Relaxed structures from a DFT study of these cases:
- P in place of one Ir atom 0.6 Å below the Si-terminated IrSi(011) surface; axes b < a < c
- P in place of one Ir atom 0.8 Å below the Si-terminated IrSi(011) surface; axes b < a < c
- P in place of one Ir atom 3.5 Å below the Si-terminated IrSi(011) surface; axes b < a < c

They can include metastable forms, forms that only their symmetry keeps from distorting, and reference structures, such as a clean host or a free molecule. Many lattices were held, and may come from another functional. Learned potentials proposed many of the starting structures, and made any amorphous part.

A slab (31 Ir, 1 P and 32 Si atoms), relaxed in rev-vdW-DF2 with the first 20 atoms held:
64
Lattice="9.0045 0 0 -2.1388 8.7468 0 0 0 24.1" pbc="T T F"
Si 1.628 0.965 5.5
Si 7.384 2.563 5.5
Si 5.061 5.339 5.5
Si 1.812 6.936 5.5
Ir 3.87 0.513 6.288
Ir 8.356 0.492 6.288
Ir 2.784 4.865 6.288
Ir 7.303 4.887 6.288
Ir 0.675 2.987 6.55
Ir 5.194 3.008 6.55
Ir -0.377 7.381 6.55
Ir 4.108 7.36 6.55
Si 6.166 0.937 7.338
Si 2.918 2.535 7.338
Si 0.594 5.311 7.338
Si 6.351 6.908 7.338
Si 2.835 0.018 8.418
Si 8.591 1.615 8.418
Si 6.268 4.391 8.418
Si 3.02 5.989 8.418
Ir 3.997 3.909 9.22
Ir -1.569 8.29 9.246
Ir 2.959 8.308 9.208
Ir -0.476 3.928 9.259
Ir 1.891 2.023 9.487
Ir 6.415 2.07 9.475
Ir 0.841 6.437 9.459
Ir 5.328 6.402 9.455
Si 4.159 1.59 10.216
Si -1.422 5.964 10.223
Si 5.227 8.72 10.243
Si 1.795 4.347 10.263
Si 4.183 5.06 11.319
Si 1.861 7.821 11.318
Si 0.748 0.683 11.358
Si 7.451 3.462 11.36
Ir -0.413 7.345 12.138
Ir 4.085 7.378 12.096
Ir 0.645 2.987 12.218
Ir 5.169 3.023 12.199
Ir 3.058 1.103 12.268
Ir 7.558 1.121 12.331
Ir 6.423 5.546 12.286
Ir 2.014 5.462 12.374
Si 5.294 0.652 13.119
Si 2.967 3.414 13.074
Si -0.336 5.014 13.231
Si 6.36 7.807 13.156
Si 5.797 4.199 14.244
Si 3.134 6.791 14.261
Si -0.158 8.501 14.288
Si -0.285 2.445 14.455
Ir 2.088 2.144 14.818
Ir 0.849 6.336 14.899
Ir 6.384 1.959 14.978
Ir 8.749 0.082 15.247
Ir 4.25 0.153 15.156
Ir 5.24 6.25 15.33
Ir 7.814 4.448 15.375
Si 1.838 4.368 15.685
Si 4.197 2.571 15.807
Si -1.316 6.808 15.88
Si 4.302 8.432 15.878
P 3.986 4.74 16.621

A slab (31 Ir, 1 P and 32 Si atoms), relaxed in rev-vdW-DF2 with the first 20 atoms held:
64
Lattice="9.0045 0 0 -2.1388 8.7468 0 0 0 24.1" pbc="T T F"
Si 1.628 0.965 5.5
Si 7.384 2.563 5.5
Si 5.061 5.339 5.5
Si 1.812 6.936 5.5
Ir 3.87 0.513 6.288
Ir 8.356 0.492 6.288
Ir 2.784 4.865 6.288
Ir 7.303 4.887 6.288
Ir 0.675 2.987 6.55
Ir 5.194 3.008 6.55
Ir -0.377 7.381 6.55
Ir 4.108 7.36 6.55
Si 6.166 0.937 7.338
Si 2.918 2.535 7.338
Si 0.594 5.311 7.338
Si 6.351 6.908 7.338
Si 2.835 0.018 8.418
Si 8.591 1.615 8.418
Si 6.268 4.391 8.418
Si 3.02 5.989 8.418
Ir -0.473 3.928 9.238
Ir 4.002 3.911 9.234
Ir 2.957 8.304 9.23
Ir -1.572 8.29 9.251
Ir 1.886 2.032 9.481
Ir 6.411 2.068 9.455
Ir 0.848 6.434 9.457
Ir 5.314 6.413 9.458
Si 4.155 1.59 10.218
Si -1.421 5.961 10.209
Si 1.799 4.351 10.259
Si 5.224 8.738 10.264
Si 0.753 0.716 11.342
Si 7.459 3.459 11.34
Si 4.184 5.097 11.32
Si 1.884 7.852 11.343
Ir 5.161 3.034 12.121
Ir -0.405 7.377 12.101
Ir 0.663 3.011 12.211
Ir 4.111 7.391 12.169
Ir 3.054 1.146 12.286
Ir 6.49 5.505 12.262
Ir 7.563 1.143 12.371
Ir 2 5.504 12.36
Si 5.286 0.702 13.148
Si 2.997 3.475 13.142
Si 6.405 7.808 13.112
Si -0.313 5.057 13.162
Si -0.151 8.533 14.224
Si 5.484 4.148 14.27
Si 3.068 6.662 14.327
Si -0.395 2.52 14.387
Ir 1.983 2.142 14.786
Ir 0.805 6.356 14.921
Ir 5.377 6.424 14.859
Ir 6.321 2.011 15.064
Ir 4.23 0.144 15.164
Ir 8.762 0.216 15.166
Ir 7.68 4.556 15.263
Si -1.369 6.927 15.835
Si 4.33 8.408 15.764
Si 4.093 2.489 15.857
Si 1.058 4.215 15.855
P 2.272 2.86 17.183

A slab (31 Ir, 1 P and 32 Si atoms), relaxed in rev-vdW-DF2 with the first 20 atoms held:
64
Lattice="9.0045 0 0 -2.1388 8.7468 0 0 0 24.1" pbc="T T F"
Si 1.628 0.965 5.5
Si 7.384 2.563 5.5
Si 5.061 5.339 5.5
Si 1.812 6.936 5.5
Ir 3.87 0.513 6.288
Ir 8.356 0.492 6.288
Ir 2.784 4.865 6.288
Ir 7.303 4.887 6.288
Ir 0.675 2.987 6.55
Ir 5.194 3.008 6.55
Ir -0.377 7.381 6.55
Ir 4.108 7.36 6.55
Si 6.166 0.937 7.338
Si 2.918 2.535 7.338
Si 0.594 5.311 7.338
Si 6.351 6.908 7.338
Si 2.835 0.018 8.418
Si 8.591 1.615 8.418
Si 6.268 4.391 8.418
Si 3.02 5.989 8.418
Ir -0.478 3.932 9.238
Ir 3.994 3.918 9.247
Ir -1.562 8.28 9.238
Ir 2.959 8.302 9.237
Ir 6.41 2.07 9.446
Ir 5.326 6.406 9.446
Ir 1.896 2.022 9.461
Ir 0.836 6.431 9.478
Si 4.155 1.591 10.221
Si -1.442 5.955 10.241
Si 5.258 8.743 10.228
Si 1.798 4.341 10.254
Si 4.215 5.059 11.348
Si 1.851 7.824 11.337
Si 0.781 0.644 11.36
Si 7.455 3.448 11.351
Ir 4.092 7.404 12.022
Ir 0.68 2.991 12.11
Ir 5.183 2.998 12.135
Ir -0.354 7.328 12.2
Ir 3.05 1.143 12.294
Ir 6.485 5.503 12.334
Ir 7.597 1.096 12.356
Ir 2.015 5.493 12.371
Si 5.303 0.671 13.164
Si 2.974 3.427 13.208
Si -0.269 4.996 13.174
Si 6.414 7.78 13.235
Si 3.429 6.77 14.223
Si -0.178 2.212 14.29
Si 5.559 4.052 14.295
Si 0.238 8.41 14.253
Ir 6.519 1.873 15.024
Ir 2.194 1.945 15.074
Ir 5.618 6.302 15.136
Ir 7.849 4.335 15.255
Ir 3.184 4.625 15.309
Ir -1.943 8.69 15.334
Ir 2.387 8.743 15.353
Si -0.844 6.562 15.764
Si 4.356 2.477 15.87
Si 1.004 3.814 15.872
Si 4.709 8.369 15.853
P 1.56 6.677 16.043

A slab (31 Ir, 1 P and 32 Si atoms), relaxed in rev-vdW-DF2 with the first 20 atoms held:
64
Lattice="9.0045 0 0 -2.1388 8.7468 0 0 0 24.1" pbc="T T F"
Si 1.628 0.965 5.5
Si 7.384 2.563 5.5
Si 5.061 5.339 5.5
Si 1.812 6.936 5.5
Ir 3.87 0.513 6.288
Ir 8.356 0.492 6.288
Ir 2.784 4.865 6.288
Ir 7.303 4.887 6.288
Ir 0.675 2.987 6.55
Ir 5.194 3.008 6.55
Ir -0.377 7.381 6.55
Ir 4.108 7.36 6.55
Si 6.166 0.937 7.338
Si 2.918 2.535 7.338
Si 0.594 5.311 7.338
Si 6.351 6.908 7.338
Si 2.835 0.018 8.418
Si 8.591 1.615 8.418
Si 6.268 4.391 8.418
Si 3.02 5.989 8.418
Ir -0.487 3.942 9.181
Ir -1.558 8.286 9.248
Ir 2.95 8.309 9.2
Ir 4.006 3.928 9.26
Ir 6.428 2.054 9.431
Ir 1.888 2.048 9.464
Ir 0.862 6.421 9.468
Ir 5.319 6.424 9.486
Si 4.161 1.577 10.198
Si -1.413 5.949 10.218
Si 1.785 4.349 10.298
Si 5.23 8.74 10.308
Si 0.816 0.672 11.347
Si 7.57 3.421 11.337
Si 1.991 7.79 11.348
Si 4.252 5.078 11.365
Ir 5.252 2.96 12.043
Ir -0.304 7.329 12.115
Ir 0.771 2.961 12.228
Ir 3.125 1.111 12.302
Ir 6.569 5.464 12.315
Ir 4.175 7.35 12.289
Ir 7.663 1.073 12.445
Ir 2.056 5.486 12.478
Si 3.086 3.392 13.102
Si 5.343 0.672 13.223
Si -0.226 5.038 13.204
Si 6.52 7.753 13.181
Si 0.138 8.417 14.147
Si 5.625 4.017 14.204
Si -0.247 2.36 14.358
Si 2.974 6.787 14.44
Ir 5.445 6.378 14.924
Ir 6.527 1.811 15.091
Ir 2.028 2.013 15.11
Ir 3.312 4.506 15.157
Ir 7.834 4.484 15.29
Ir 4.257 0.1 15.436
Ir -2.002 8.741 15.365
Si 1.067 4.116 15.787
Si 4.421 2.555 15.899
Si 4.479 8.327 15.873
Si -1.575 6.557 16.197
P 2.183 0.246 16.646

A slab (31 Ir, 1 P and 32 Si atoms), relaxed in rev-vdW-DF2 with the first 20 atoms held:
64
Lattice="9.0045 0 0 -2.1388 8.7468 0 0 0 24.1" pbc="T T F"
Si 1.628 0.965 5.5
Si 7.384 2.563 5.5
Si 5.061 5.339 5.5
Si 1.812 6.936 5.5
Ir 3.87 0.513 6.288
Ir 8.356 0.492 6.288
Ir 2.784 4.865 6.288
Ir 7.303 4.887 6.288
Ir 0.675 2.987 6.55
Ir 5.194 3.008 6.55
Ir -0.377 7.381 6.55
Ir 4.108 7.36 6.55
Si 6.166 0.937 7.338
Si 2.918 2.535 7.338
Si 0.594 5.311 7.338
Si 6.351 6.908 7.338
Si 2.835 0.018 8.418
Si 8.591 1.615 8.418
Si 6.268 4.391 8.418
Si 3.02 5.989 8.418
Ir -1.583 8.295 9.139
Ir -0.489 3.919 9.193
Ir 4.013 3.937 9.243
Ir 2.891 8.32 9.306
Ir 6.427 2.031 9.43
Ir 0.801 6.41 9.436
Ir 1.938 2.027 9.503
Ir 5.326 6.425 9.453
Si 1.814 4.339 10.328
Si -1.442 5.923 10.293
Si 5.221 8.721 10.277
Si 4.175 1.624 10.421
Si 0.782 0.456 11.268
Si 2.039 7.437 11.314
Si 7.793 3.321 11.384
Si 4.449 4.984 11.366
Ir 5.463 2.87 12.139
Ir 1.047 2.696 12.337
Ir -0.178 7.281 12.257
Ir 4.22 7.293 12.251
Ir 7.78 0.971 12.438
P 2.812 0.768 12.518
Ir 2.21 5.299 12.502
Ir 6.79 5.354 12.47
Si 3.373 3.335 13.187
Si 5.517 0.669 13.274
Si -0.025 4.838 13.322
Si 6.569 7.635 13.315
Si 5.847 3.833 14.389
Si 3.411 6.564 14.43
Si -0.062 2.109 14.45
Si 0.159 8.069 14.555
Ir 2.333 1.745 14.772
Ir 6.724 1.672 15.221
Ir 1.165 6.022 15.226
Ir 5.72 6.128 15.187
Ir 3.577 4.279 15.335
Ir 2.402 8.633 15.318
Ir -0.948 4.171 15.408
Ir -2.01 8.623 15.418
Si 4.517 2.21 15.9
Si 1.334 3.697 15.885
Si 4.674 8.137 15.931
Si -1.057 6.497 16.041
